Relaxed structures from a DFT study of these cases:
- the reaction SiMe2(NMe2)2 → C6H17N2Si* + H* (by C-H scission; SiMe2(NMe2)2 = bis(dimethylamino)dimethylsilane) on bare Cu(111)
- the reaction SiMe2(NMe2)2 → SiMe2(NMe2)* + NMe2* (SiMe2(NMe2)2 = bis(dimethylamino)dimethylsilane) on bare Cu(111)
- bis(dimethylamino)dimethylsilane adsorbed on bare Cu(111)

They can include metastable forms and reference structures, such as a clean host or a free molecule. Learned potentials proposed many of the starting structures, and made any amorphous part.

A slab (C6Cu64H18N2Si), relaxed in r2SCAN+rVV10 with the first 32 atoms held:
91
Lattice="10.07 0 0 -5.035 8.7209 0 0 0 27.5" pbc="T T F"
Cu 0 1.454 6
Cu 2.518 1.454 6
Cu 5.035 1.454 6
Cu 7.552 1.454 6
Cu -1.259 3.634 6
Cu 1.259 3.634 6
Cu 3.776 3.634 6
Cu 6.294 3.634 6
Cu -2.518 5.814 6
Cu 0 5.814 6
Cu 2.518 5.814 6
Cu 5.035 5.814 6
Cu -3.776 7.994 6
Cu -1.259 7.994 6
Cu 1.259 7.994 6
Cu 3.776 7.994 6
Cu 1.259 0.727 8.056
Cu 3.776 0.727 8.056
Cu 6.294 0.727 8.056
Cu 8.811 0.727 8.056
Cu 0 2.907 8.056
Cu 2.518 2.907 8.056
Cu 5.035 2.907 8.056
Cu 7.552 2.907 8.056
Cu -1.259 5.087 8.056
Cu 1.259 5.087 8.056
Cu 3.776 5.087 8.056
Cu 6.294 5.087 8.056
Cu -2.518 7.267 8.056
Cu 0 7.267 8.056
Cu 2.518 7.267 8.056
Cu 5.035 7.267 8.056
Cu 2.511 0.003 10.085
Cu 5.026 0.003 10.085
Cu 7.546 0.005 10.085
Cu 10.06 0.005 10.085
Cu 1.249 2.182 10.087
Cu 3.768 2.182 10.091
Cu 6.288 2.182 10.087
Cu 8.803 2.189 10.087
Cu -2.526 4.386 10.131
Cu -0.008 4.386 10.13
Cu 2.51 4.365 10.085
Cu 5.026 4.365 10.084
Cu -3.76 6.536 10.129
Cu 1.226 6.536 10.128
Cu 3.768 6.552 10.076
Cu -1.267 6.521 10.188
Cu -0.011 1.46 12.127
Cu 2.508 1.466 12.134
Cu 5.024 1.466 12.133
Cu 7.543 1.46 12.127
Cu -1.268 3.627 12.114
Cu 1.261 3.621 12.102
Cu 3.766 3.633 12.119
Cu 6.272 3.622 12.102
Cu 2.529 5.821 12.094
Cu 5.004 5.821 12.094
Cu -3.796 8.023 12.101
Cu -1.269 8.036 12.108
Cu 1.258 8.022 12.101
Cu 3.766 8.005 12.127
Cu -2.54 5.82 12.348
Cu 0.003 5.82 12.346
H -1.278 2.956 14.48
H -3.97 7.591 14.512
H 1.435 7.588 14.513
H 2.265 5.457 14.567
H 5.269 5.462 14.569
H 1.24 4.025 14.665
H 6.292 4.029 14.665
N -2.741 5.887 14.684
N 0.207 5.885 14.687
H -2.276 7.962 14.804
H -0.257 7.96 14.809
C 1.368 5.042 15.04
C 6.167 5.046 15.04
C -3.078 7.273 15.066
C 0.545 7.271 15.069
C -1.271 3.411 15.477
Si -1.268 5.267 15.466
H -0.388 3.04 16.002
H 7.922 3.044 16.014
H 1.538 5.014 16.128
H 5.999 5.018 16.128
H -3.297 7.355 16.14
H 0.766 7.352 16.142
C -1.269 5.841 17.251
H -1.263 6.926 17.363
H -0.394 5.448 17.775
H -2.152 5.46 17.771

A slab (C6Cu64H18N2Si), relaxed in r2SCAN+rVV10 with the first 32 atoms held:
91
Lattice="10.07 0 0 -5.035 8.7209 0 0 0 27.5" pbc="T T F"
Cu 0 1.454 6
Cu 2.518 1.454 6
Cu 5.035 1.454 6
Cu 7.552 1.454 6
Cu -1.259 3.634 6
Cu 1.259 3.634 6
Cu 3.776 3.634 6
Cu 6.294 3.634 6
Cu -2.518 5.814 6
Cu 0 5.814 6
Cu 2.518 5.814 6
Cu 5.035 5.814 6
Cu -3.776 7.994 6
Cu -1.259 7.994 6
Cu 1.259 7.994 6
Cu 3.776 7.994 6
Cu 1.259 0.727 8.056
Cu 3.776 0.727 8.056
Cu 6.294 0.727 8.056
Cu 8.811 0.727 8.056
Cu 0 2.907 8.056
Cu 2.518 2.907 8.056
Cu 5.035 2.907 8.056
Cu 7.552 2.907 8.056
Cu -1.259 5.087 8.056
Cu 1.259 5.087 8.056
Cu 3.776 5.087 8.056
Cu 6.294 5.087 8.056
Cu -2.518 7.267 8.056
Cu 0 7.267 8.056
Cu 2.518 7.267 8.056
Cu 5.035 7.267 8.056
Cu 2.511 0.002 10.087
Cu 5.027 0.009 10.087
Cu 7.542 0.001 10.087
Cu 10.062 0.002 10.09
Cu 1.25 2.184 10.084
Cu 3.768 2.206 10.131
Cu 6.286 2.205 10.13
Cu 8.803 2.184 10.084
Cu -0.008 4.372 10.076
Cu 2.534 4.356 10.128
Cu 7.52 4.355 10.128
Cu -1.265 6.545 10.084
Cu 1.249 6.545 10.085
Cu 3.769 6.544 10.085
Cu 6.284 6.544 10.085
Cu 5.027 4.341 10.188
Cu 2.495 1.442 12.102
Cu 5.025 1.446 12.113
Cu 7.555 1.441 12.102
Cu -0.01 1.453 12.119
Cu -1.247 3.641 12.094
Cu 1.227 3.641 12.094
Cu -2.518 5.842 12.1
Cu -0.01 5.824 12.126
Cu 2.497 5.843 12.101
Cu 5.025 5.856 12.107
Cu -3.787 8.006 12.134
Cu -1.268 8 12.126
Cu 1.248 8.001 12.126
Cu 3.767 8.007 12.134
Cu 3.753 3.641 12.345
Cu 6.296 3.64 12.346
H 5.011 0.783 14.479
H -2.339 5.407 14.512
H 2.326 5.417 14.51
H -1.513 3.278 14.567
H 1.492 3.29 14.568
H 7.532 1.847 14.659
H 2.511 1.856 14.664
N 3.551 3.713 14.686
N 6.499 3.707 14.685
H 4.019 5.787 14.805
H 6.04 5.784 14.805
C 2.388 2.872 15.04
C 7.659 2.862 15.038
C 3.216 5.099 15.066
C 6.84 5.092 15.067
C 5.019 1.236 15.477
Si 5.024 3.091 15.467
H 4.141 0.869 16.013
H 5.902 0.863 16.001
H 2.219 2.844 16.128
H 7.828 2.831 16.126
H 2.995 5.182 16.139
H 7.059 5.173 16.141
C 5.025 3.665 17.252
H 5.03 4.75 17.364
H 4.143 3.282 17.772
H 5.902 3.273 17.774

A slab (C6Cu64H18N2Si), relaxed in r2SCAN+rVV10 with the first 32 atoms held:
91
Lattice="10.07 0 0 -5.035 8.7209 0 0 0 27.5" pbc="T T F"
Cu 0 1.454 6
Cu 2.518 1.454 6
Cu 5.035 1.454 6
Cu 7.552 1.454 6
Cu -1.259 3.634 6
Cu 1.259 3.634 6
Cu 3.776 3.634 6
Cu 6.294 3.634 6
Cu -2.518 5.814 6
Cu 0 5.814 6
Cu 2.518 5.814 6
Cu 5.035 5.814 6
Cu -3.776 7.994 6
Cu -1.259 7.994 6
Cu 1.259 7.994 6
Cu 3.776 7.994 6
Cu 1.259 0.727 8.056
Cu 3.776 0.727 8.056
Cu 6.294 0.727 8.056
Cu 8.811 0.727 8.056
Cu 0 2.907 8.056
Cu 2.518 2.907 8.056
Cu 5.035 2.907 8.056
Cu 7.552 2.907 8.056
Cu -1.259 5.087 8.056
Cu 1.259 5.087 8.056
Cu 3.776 5.087 8.056
Cu 6.294 5.087 8.056
Cu -2.518 7.267 8.056
Cu 0 7.267 8.056
Cu 2.518 7.267 8.056
Cu 5.035 7.267 8.056
Cu 2.506 0.006 10.09
Cu 5.026 0.004 10.084
Cu 7.549 0.03 10.128
Cu 10.061 0.006 10.085
Cu 1.249 2.184 10.086
Cu 3.766 2.188 10.087
Cu 6.303 2.174 10.131
Cu -0.028 4.348 10.128
Cu -2.508 4.355 10.131
Cu 2.511 4.365 10.085
Cu 5.031 4.363 10.087
Cu -1.267 6.546 10.084
Cu 1.257 6.541 10.075
Cu 3.768 6.543 10.085
Cu 6.282 6.545 10.087
Cu 8.782 2.196 10.187
Cu 0.021 1.441 12.108
Cu 2.513 1.455 12.135
Cu 5.003 1.458 12.102
Cu 1.274 3.636 12.102
Cu 3.768 3.639 12.128
Cu 6.272 3.646 12.114
Cu -2.537 5.839 12.102
Cu 0.002 5.837 12.093
Cu 2.512 5.816 12.126
Cu 5.025 5.818 12.127
Cu -3.78 7.997 12.135
Cu -1.275 8.003 12.117
Cu 1.239 7.981 12.093
Cu 3.781 7.98 12.101
Cu 7.536 1.449 12.346
Cu -1.262 3.65 12.344
H 0.99 3.992 14.51
H 5.707 4 14.478
H 3.309 8.041 14.512
H -0.433 5.782 14.567
H 1.052 8.393 14.567
N 7.49 1.238 14.685
H 5.362 1.277 14.66
N -1.099 3.788 14.689
H -2.185 5.618 14.666
H 9.517 0.596 14.805
H 0.46 2.343 14.813
C 6.177 0.657 15.038
C -1.243 5.216 15.041
C 8.518 0.25 15.067
C 0.269 3.384 15.069
Si 7.694 2.824 15.467
C 6.092 3.76 15.475
H 5.324 3.183 15.995
H 6.217 4.701 16.015
H 8.478 0.018 16.14
H 6.066 0.526 16.126
H 0.452 3.537 16.142
H -1.181 5.378 16.129
C 8.189 2.536 17.252
H -0.945 1.989 17.366
H 7.41 1.974 17.774
H -1.772 3.492 17.772

A slab (C6Cu64H18N2Si), relaxed in r2SCAN+rVV10 with the first 32 atoms held:
91
Lattice="10.07 0 0 -5.035 8.7209 0 0 0 27.5" pbc="T T F"
Cu 0 1.454 6
Cu 2.518 1.454 6
Cu 5.035 1.454 6
Cu 7.552 1.454 6
Cu -1.259 3.634 6
Cu 1.259 3.634 6
Cu 3.776 3.634 6
Cu 6.294 3.634 6
Cu -2.518 5.814 6
Cu 0 5.814 6
Cu 2.518 5.814 6
Cu 5.035 5.814 6
Cu -3.776 7.994 6
Cu -1.259 7.994 6
Cu 1.259 7.994 6
Cu 3.776 7.994 6
Cu 1.259 0.727 8.056
Cu 3.776 0.727 8.056
Cu 6.294 0.727 8.056
Cu 8.811 0.727 8.056
Cu 0 2.907 8.056
Cu 2.518 2.907 8.056
Cu 5.035 2.907 8.056
Cu 7.552 2.907 8.056
Cu -1.259 5.087 8.056
Cu 1.259 5.087 8.056
Cu 3.776 5.087 8.056
Cu 6.294 5.087 8.056
Cu -2.518 7.267 8.056
Cu 0 7.267 8.056
Cu 2.518 7.267 8.056
Cu 5.035 7.267 8.056
Cu 7.545 0.007 10.086
Cu 10.066 0.001 10.086
Cu 1.27 2.168 10.129
Cu 3.748 2.173 10.128
Cu 6.283 2.182 10.087
Cu 8.802 2.183 10.082
Cu -0.015 4.36 10.075
Cu 2.509 4.365 10.084
Cu 5.03 4.362 10.087
Cu 7.543 4.363 10.084
Cu 1.252 6.543 10.084
Cu 3.768 6.544 10.095
Cu 6.285 6.548 10.087
Cu -1.272 6.57 10.128
Cu -0.026 8.713 10.127
Cu 2.531 0.016 10.191
Cu -0.037 1.45 12.1
Cu 5.038 1.468 12.102
Cu 7.539 1.46 12.13
Cu -1.277 3.633 12.112
Cu 6.283 3.634 12.132
Cu 1.239 3.657 12.094
Cu 3.768 3.658 12.102
Cu -2.548 5.8 12.101
Cu 0.002 5.801 12.093
Cu 2.51 5.819 12.133
Cu 5.02 5.813 12.131
Cu -3.813 7.983 12.119
Cu 1.271 7.991 12.099
Cu 3.761 7.996 12.129
Cu -1.265 7.987 12.346
Cu 2.494 1.468 12.352
H 3.26 3.602 14.525
H -4.431 7.736 14.478
H 0.996 7.673 14.499
H 1.009 3.214 14.566
H -0.4 5.868 14.57
H -2.156 6.006 14.649
H 0.31 1.599 14.667
N 2.437 1.67 14.684
N -1.096 7.852 14.671
H 5.48 0.596 14.793
H 4.455 2.343 14.799
C 1.117 2.232 15.039
C -1.224 6.424 15.032
C 3.452 2.671 15.07
C 0.266 8.274 15.054
Si 2.656 0.083 15.459
C -3.984 7.873 15.469
H -3.846 6.883 15.906
H 1.007 2.363 16.127
H 3.415 2.89 16.146
H -1.171 6.271 16.121
H 0.449 8.127 16.127
H -4.709 8.407 16.088
C 3.155 0.366 17.243
H 4.091 0.914 17.358
H 2.376 0.926 17.767
H -1.77 8.131 17.762

A slab (C6Cu64H18N2Si), relaxed in r2SCAN+rVV10 with the first 32 atoms held:
91
Lattice="10.07 0 0 -5.035 8.7209 0 0 0 27.5" pbc="T T F"
Cu 0 1.454 6
Cu 2.518 1.454 6
Cu 5.035 1.454 6
Cu 7.552 1.454 6
Cu -1.259 3.634 6
Cu 1.259 3.634 6
Cu 3.776 3.634 6
Cu 6.294 3.634 6
Cu -2.518 5.814 6
Cu 0 5.814 6
Cu 2.518 5.814 6
Cu 5.035 5.814 6
Cu -3.776 7.994 6
Cu -1.259 7.994 6
Cu 1.259 7.994 6
Cu 3.776 7.994 6
Cu 1.259 0.727 8.056
Cu 3.776 0.727 8.056
Cu 6.294 0.727 8.056
Cu 8.811 0.727 8.056
Cu 0 2.907 8.056
Cu 2.518 2.907 8.056
Cu 5.035 2.907 8.056
Cu 7.552 2.907 8.056
Cu -1.259 5.087 8.056
Cu 1.259 5.087 8.056
Cu 3.776 5.087 8.056
Cu 6.294 5.087 8.056
Cu -2.518 7.267 8.056
Cu 0 7.267 8.056
Cu 2.518 7.267 8.056
Cu 5.035 7.267 8.056
Cu -0.01 0.026 10.129
Cu 2.51 0.025 10.128
Cu 5.027 0.003 10.085
Cu 7.543 0.004 10.085
Cu -1.244 2.176 10.128
Cu 3.744 2.176 10.128
Cu 6.285 2.192 10.076
Cu -0.005 4.364 10.086
Cu 2.505 4.363 10.087
Cu 5.026 4.366 10.083
Cu 7.544 4.366 10.083
Cu -1.27 6.544 10.089
Cu 1.251 6.544 10.095
Cu 3.77 6.543 10.088
Cu 6.285 6.547 10.087
Cu 1.25 2.162 10.185
Cu 5.045 1.455 12.093
Cu 7.52 1.456 12.095
Cu 6.283 3.647 12.111
Cu -1.275 3.667 12.101
Cu 1.247 3.668 12.119
Cu 3.77 3.662 12.102
Cu -2.53 5.821 12.132
Cu -0.011 5.825 12.131
Cu 2.508 5.823 12.133
Cu 5.026 5.819 12.131
Cu -3.787 7.98 12.103
Cu -1.252 7.987 12.105
Cu 1.249 7.996 12.133
Cu 3.749 7.986 12.102
Cu -0.024 1.462 12.343
Cu 2.515 1.459 12.341
H 4.77 1.848 14.547
H 1.241 4.333 14.496
H -1.084 8.429 14.513
H 3.59 8.41 14.507
H 7.783 1.821 14.558
H 3.737 3.272 14.647
N -0.228 1.399 14.693
N 2.717 1.406 14.693
H -1.267 3.255 14.663
H 5.281 8.05 14.824
H -2.771 8.051 14.83
C 8.676 2.238 15.038
C 3.876 2.259 15.029
C 3.066 0.025 15.078
C 9.506 0.014 15.074
Si 1.243 2.02 15.476
C 1.24 3.874 15.491
H 0.358 4.24 16.021
H 2.119 4.242 16.025
H 4.058 2.296 16.114
H 8.497 2.267 16.125
H -1.735 8.671 16.149
H 4.238 8.654 16.144
C 1.244 1.439 17.257
H 1.251 0.354 17.364
H 0.36 1.817 17.777
H 2.119 1.83 17.784

A slab (C6Cu64H18N2Si), relaxed in r2SCAN+rVV10 with the first 32 atoms held:
91
Lattice="10.07 0 0 -5.035 8.7209 0 0 0 27.5" pbc="T T F"
Cu 0 1.454 6
Cu 2.518 1.454 6
Cu 5.035 1.454 6
Cu 7.552 1.454 6
Cu -1.259 3.634 6
Cu 1.259 3.634 6
Cu 3.776 3.634 6
Cu 6.294 3.634 6
Cu -2.518 5.814 6
Cu 0 5.814 6
Cu 2.518 5.814 6
Cu 5.035 5.814 6
Cu -3.776 7.994 6
Cu -1.259 7.994 6
Cu 1.259 7.994 6
Cu 3.776 7.994 6
Cu 1.259 0.727 8.056
Cu 3.776 0.727 8.056
Cu 6.294 0.727 8.056
Cu 8.811 0.727 8.056
Cu 0 2.907 8.056
Cu 2.518 2.907 8.056
Cu 5.035 2.907 8.056
Cu 7.552 2.907 8.056
Cu -1.259 5.087 8.056
Cu 1.259 5.087 8.056
Cu 3.776 5.087 8.056
Cu 6.294 5.087 8.056
Cu -2.518 7.267 8.056
Cu 0 7.267 8.056
Cu 2.518 7.267 8.056
Cu 5.035 7.267 8.056
Cu 2.509 0.005 10.102
Cu 5.029 0.004 10.106
Cu 7.544 0.003 10.108
Cu 10.062 0.005 10.101
Cu 1.25 2.184 10.097
Cu 3.767 2.185 10.099
Cu 6.285 2.186 10.101
Cu 8.805 2.186 10.099
Cu -0.008 4.364 10.098
Cu 2.508 4.367 10.103
Cu 5.025 4.366 10.101
Cu 7.547 4.366 10.098
Cu -1.27 6.546 10.098
Cu 1.252 6.547 10.109
Cu 3.768 6.546 10.106
Cu 6.285 6.546 10.103
Cu -0.009 1.462 12.14
Cu 2.503 1.46 12.139
Cu 5.018 1.463 12.131
Cu 7.549 1.464 12.129
Cu -1.269 3.64 12.141
Cu 1.245 3.635 12.134
Cu 3.766 3.639 12.137
Cu 6.286 3.648 12.131
Cu -2.53 5.819 12.142
Cu -0.017 5.814 12.125
Cu 2.512 5.816 12.144
Cu 5.028 5.82 12.143
Cu -3.787 8.001 12.14
Cu -1.273 7.998 12.134
Cu 3.772 8.004 12.143
Cu 1.248 8.003 12.157
H 2.493 5.924 14.39
H 6.188 1.181 14.498
H -1.19 7.664 14.579
H 4.687 2.091 14.768
H 3.637 8.023 14.802
H 0.882 5.646 15.068
C 5.65 1.795 15.228
C 1.854 6.098 15.279
H 6.229 2.717 15.377
N 1.737 7.515 15.539
C -1.179 7.405 15.645
H -1.291 6.32 15.717
C 3.042 8.122 15.725
H 7.979 0.461 15.954
H 2.331 5.547 16.107
H -2.066 7.857 16.097
N 5.487 1.073 16.467
H 3.616 7.641 16.534
Si 0.366 8.069 16.461
H 3.825 2.179 17.199
C 4.841 1.872 17.489
H 5.417 2.786 17.677
H 0.574 6.391 18.243
C 0.42 7.474 18.233
H 4.775 1.321 18.427
H -0.506 7.67 18.777
H 1.243 7.931 18.787

A slab (C6Cu64H18N2Si), relaxed in r2SCAN+rVV10 with the first 32 atoms held:
91
Lattice="10.07 0 0 -5.035 8.7209 0 0 0 27.5" pbc="T T F"
Cu 0 1.454 6
Cu 2.518 1.454 6
Cu 5.035 1.454 6
Cu 7.552 1.454 6
Cu -1.259 3.634 6
Cu 1.259 3.634 6
Cu 3.776 3.634 6
Cu 6.294 3.634 6
Cu -2.518 5.814 6
Cu 0 5.814 6
Cu 2.518 5.814 6
Cu 5.035 5.814 6
Cu -3.776 7.994 6
Cu -1.259 7.994 6
Cu 1.259 7.994 6
Cu 3.776 7.994 6
Cu 1.259 0.727 8.056
Cu 3.776 0.727 8.056
Cu 6.294 0.727 8.056
Cu 8.811 0.727 8.056
Cu 0 2.907 8.056
Cu 2.518 2.907 8.056
Cu 5.035 2.907 8.056
Cu 7.552 2.907 8.056
Cu -1.259 5.087 8.056
Cu 1.259 5.087 8.056
Cu 3.776 5.087 8.056
Cu 6.294 5.087 8.056
Cu -2.518 7.267 8.056
Cu 0 7.267 8.056
Cu 2.518 7.267 8.056
Cu 5.035 7.267 8.056
Cu 2.511 0 10.09
Cu 1.258 2.188 10.093
Cu 3.771 2.183 10.089
Cu 6.284 2.202 10.107
Cu 8.801 2.182 10.087
Cu -0.004 4.371 10.09
Cu 2.514 4.381 10.106
Cu 5.026 4.373 10.082
Cu 7.546 4.366 10.084
Cu -1.279 6.538 10.114
Cu 1.271 6.534 10.112
Cu 6.281 6.546 10.087
Cu -0.003 8.719 10.087
Cu 2.52 8.709 10.113
Cu 5.012 8.713 10.118
Cu 3.764 6.538 10.19
Cu 0.001 1.474 12.109
Cu 2.516 1.453 12.124
Cu 5.025 1.451 12.128
Cu 7.54 1.468 12.101
Cu -1.254 3.632 12.108
Cu 1.243 3.634 12.114
Cu 3.776 3.611 12.089
Cu -0.023 5.825 12.117
Cu -3.774 8.014 12.113
Cu -1.267 8.002 12.133
Cu 1.241 7.997 12.108
Cu 6.291 3.633 12.17
Cu -2.519 5.819 12.184
Cu 5.054 5.817 12.175
Cu 2.5 5.776 12.334
Cu 3.766 8.01 12.257
H 6.303 5.063 13.111
C 2.436 5.097 14.311
H 7.86 1.668 14.421
H 1.688 4.303 14.399
H 0.386 6.949 14.394
H 0.12 1.342 14.548
H 3.43 4.678 14.465
H 6.733 0.41 14.932
H 5.45 5.964 14.968
H -4.221 8.502 14.985
N 3.737 8.571 14.98
C 7.713 0.846 15.138
C 0.004 0.475 15.214
N 2.161 6.148 15.213
C 0.767 6.495 15.335
H 0.16 5.601 15.52
Si 3.444 7.102 15.906
C 5.001 6.101 15.956
H 7.706 1.29 16.145
H 0.607 7.204 16.145
H 0.118 0.838 16.248
H 4.804 5.113 16.377
H 5.743 6.59 16.591
C 2.921 7.56 17.642
H 1.994 8.134 17.686
H 3.698 8.166 18.116
H 2.786 6.662 18.248

A slab (C6Cu64H18N2Si), relaxed in r2SCAN+rVV10 with the first 32 atoms held:
91
Lattice="10.07 0 0 -5.035 8.7209 0 0 0 27.5" pbc="T T F"
Cu 0 1.454 6
Cu 2.518 1.454 6
Cu 5.035 1.454 6
Cu 7.552 1.454 6
Cu -1.259 3.634 6
Cu 1.259 3.634 6
Cu 3.776 3.634 6
Cu 6.294 3.634 6
Cu -2.518 5.814 6
Cu 0 5.814 6
Cu 2.518 5.814 6
Cu 5.035 5.814 6
Cu -3.776 7.994 6
Cu -1.259 7.994 6
Cu 1.259 7.994 6
Cu 3.776 7.994 6
Cu 1.259 0.727 8.056
Cu 3.776 0.727 8.056
Cu 6.294 0.727 8.056
Cu 8.811 0.727 8.056
Cu 0 2.907 8.056
Cu 2.518 2.907 8.056
Cu 5.035 2.907 8.056
Cu 7.552 2.907 8.056
Cu -1.259 5.087 8.056
Cu 1.259 5.087 8.056
Cu 3.776 5.087 8.056
Cu 6.294 5.087 8.056
Cu -2.518 7.267 8.056
Cu 0 7.267 8.056
Cu 2.518 7.267 8.056
Cu 5.035 7.267 8.056
Cu -0.002 0.007 10.086
Cu 5.026 0.006 10.135
Cu 7.554 0.018 10.091
Cu 1.246 2.19 10.075
Cu 3.787 2.172 10.115
Cu 6.262 2.172 10.149
Cu 8.796 2.196 10.084
Cu -0.036 4.356 10.108
Cu 2.51 4.36 10.084
Cu 5.046 4.357 10.111
Cu 7.545 4.365 10.091
Cu 1.252 6.535 10.082
Cu 3.773 6.539 10.089
Cu 6.292 6.541 10.094
Cu -1.261 6.571 10.139
Cu -2.503 8.715 10.119
Cu -0.015 1.463 12.104
Cu 2.448 1.497 12.071
Cu 7.564 1.459 12.136
Cu 1.238 3.647 12.114
Cu 3.77 3.65 12.11
Cu -2.526 5.83 12.127
Cu 0.011 5.8 12.113
Cu 2.531 5.798 12.127
Cu 5.036 5.818 12.129
Cu -3.794 7.993 12.114
Cu 1.329 7.956 12.068
Cu 3.797 7.989 12.119
Cu -1.308 3.627 12.22
Cu 6.307 3.64 12.18
Cu 5.023 1.447 12.29
Cu -1.251 7.985 12.291
N 4.389 0.363 13.878
H 2.53 1.367 14.171
H 1.209 8.078 14.19
Si 7.933 3.281 14.477
H 0.457 5.325 14.506
H -1.784 6.517 14.563
C 3.331 0.881 14.748
H 5.591 2.498 14.744
H 8.199 0.823 14.79
H 5.609 4.247 14.815
C 0.372 8.51 14.759
H -0.316 1.614 14.951
C 6.158 3.353 15.114
C 8.693 1.711 15.192
H 2.865 0.074 15.331
H 0.564 3.737 15.281
N -1.355 4.587 15.34
H 5.827 0.549 15.432
C 0.082 4.713 15.354
C -2.005 5.873 15.438
H -0.043 7.71 15.382
H 3.722 1.629 15.452
H -3.087 5.767 15.505
H 6.193 3.313 16.21
H 8.574 1.72 16.281
H 0.413 5.199 16.279
H -1.658 6.398 16.336
